Relaxed surfaces of V2O5 (C2/c)

Miller indices refer to the conventional cell with roughly a = 12.0 Å, b = 4.7 Å, c = 5.3 Å, beta = 104.3°. A slab's termination, or an adsorbate's site, needn't be the most stable one. Unless it was free, the lattice is the bulk crystal's, which may come from another functional.

A (111) slab with H added as an adsorbate (HO60V24, net moment 1 μB), relaxed in r2SCAN+U with the first 28 atoms held:
85
Lattice="9.1757 0 0 1.0472 9.7965 0 0 0 23.4839" pbc="T T F"
O 5.525 1.71 5.803
O 7.365 3.786 5.857
O 2.769 8.148 6.013
O 8.941 0.212 6.21
O 4.863 5.169 6.184
O 0.869 5.834 6.452
O 2.603 1.108 6.62
O 7.513 6.361 6.627
O 5.5 8.343 6.728
V 6.333 2.607 6.811
O 0.518 3.151 6.786
V 8.429 4.808 6.787
V 3.953 9.229 6.872
V 1.901 7.043 7.076
O 2.891 3.768 7.343
O 7.921 8.843 7.41
V 1.818 2.567 7.641
V 8.492 0.183 7.712
V 4.493 4.961 7.698
V 6.854 7.637 7.673
O 7.365 1.586 7.754
O 3.143 6.278 7.896
O 5.22 3.289 8.039
O 1.028 8.104 8.131
O 8.002 4.497 8.308
O 3.655 9.067 8.445
O 5.822 5.872 8.546
O 0.739 0.932 8.57
O 3.053 1.896 9.243
O 8.128 6.907 9.228
O 0.988 3.408 9.326
O 6.062 8.348 9.299
O 3.647 4.509 9.798
O 8.735 9.477 9.796
V 1.78 0.363 10.106
O 5.565 1.402 10.118
V 4.327 2.69 10.123
V 6.891 5.299 10.061
O 1.475 6.293 10.12
V 9.499 7.562 10.088
O 6.005 3.972 10.367
O 1.883 8.868 10.444
O 4.003 7.042 10.533
O 8.012 2.161 10.599
V 7.069 0.838 10.891
V 0.405 3.408 10.866
O 8.442 4.712 10.856
V 3.111 5.733 10.929
V 5.569 8.33 10.891
O 4.394 9.618 10.894
O 1.193 1.572 11.184
O 6.3 6.445 11.196
O 3.815 2.688 11.675
O 8.991 7.559 11.697
O 1.753 4.201 11.788
O 6.93 8.994 11.753
O 8.166 0.231 12.428
O 4.043 5.18 12.38
O 2.211 6.896 12.583
O 5.977 1.597 12.678
O 8.831 2.819 12.878
O 4.836 7.87 12.878
O 2.73 9.659 13.109
O 6.601 4.417 13.2
V 0.303 1.136 13.254
V 2.822 3.673 13.28
V 5.581 6.003 13.311
V 8.198 8.278 13.272
O 1.942 2.373 13.641
O 7.162 7.044 13.598
V 3.975 8.901 13.935
V 7.678 3.498 14.121
V 1.909 6.748 14.148
V 5.59 1.273 14.21
O 4.266 3.064 14.315
O 2.17 4.989 14.349
O 9.567 7.587 14.289
O 7.54 9.543 14.365
O 3.953 0.328 14.56
H 4.773 3.808 14.684
O 9.098 0.997 14.778
O 5.059 5.849 14.801
O 3.099 7.794 15.009
O 6.603 2.351 15.117
O 8.454 4.456 15.106

A (111) slab with H added as an adsorbate (HO60V24, net moment 1 μB), relaxed in r2SCAN+U with the first 28 atoms held:
85
Lattice="9.1757 0 0 1.0472 9.7965 0 0 0 23.4839" pbc="T T F"
O 5.525 1.71 5.803
O 7.365 3.786 5.857
O 2.769 8.148 6.013
O 8.941 0.212 6.21
O 4.863 5.169 6.184
O 0.869 5.834 6.452
O 2.603 1.108 6.62
O 7.513 6.361 6.627
O 5.5 8.343 6.728
V 6.333 2.607 6.811
O 0.518 3.151 6.786
V 8.429 4.808 6.787
V 3.953 9.229 6.872
V 1.901 7.043 7.076
O 2.891 3.768 7.343
O 7.921 8.843 7.41
V 1.818 2.567 7.641
V 8.492 0.183 7.712
V 4.493 4.961 7.698
V 6.854 7.637 7.673
O 7.365 1.586 7.754
O 3.143 6.278 7.896
O 5.22 3.289 8.039
O 1.028 8.104 8.131
O 8.002 4.497 8.308
O 3.655 9.067 8.445
O 5.822 5.872 8.546
O 0.739 0.932 8.57
O 8.116 6.896 9.217
O 3.054 1.905 9.26
O 0.986 3.406 9.333
O 6.06 8.342 9.3
O 3.63 4.516 9.827
O 8.727 9.457 9.829
V 1.778 0.358 10.114
O 5.562 1.402 10.134
V 4.326 2.694 10.148
V 6.892 5.285 10.06
O 1.493 6.28 10.076
V 9.467 7.579 10.078
O 5.994 3.962 10.368
O 1.882 8.865 10.446
O 3.982 7.042 10.533
O 8.007 2.148 10.638
V 7.052 0.839 10.93
V 0.42 3.396 10.875
O 8.439 4.691 10.865
V 3.032 5.765 10.889
V 5.562 8.315 10.894
O 4.388 9.611 10.901
O 1.181 1.569 11.194
O 6.298 6.431 11.182
O 3.823 2.687 11.702
O 8.996 7.494 11.66
O 1.761 4.187 11.798
O 6.903 8.982 11.761
O 4.087 5.188 12.421
O 8.163 0.175 12.455
O 2.201 6.833 12.553
O 6.016 1.572 12.682
O 4.841 7.79 12.863
O 8.795 2.777 12.958
O 2.728 9.619 13.076
O 6.624 4.518 13.205
V 8.169 8.236 13.234
V 0.298 1.081 13.281
V 2.813 3.639 13.325
V 5.511 5.921 13.286
O 7.103 7.049 13.617
O 1.93 2.336 13.653
V 3.978 8.872 13.907
V 1.906 6.719 14.139
V 5.631 1.222 14.229
V 7.671 3.507 14.169
O 9.596 7.486 14.337
O 4.249 3.043 14.357
O 2.16 4.937 14.366
O 3.95 0.297 14.516
O 7.55 9.601 14.462
O 9.147 0.88 14.806
H 4.704 3.758 14.826
O 5.034 5.806 14.789
O 3.122 7.788 14.988
O 6.635 2.405 15.129
O 8.475 4.424 15.164
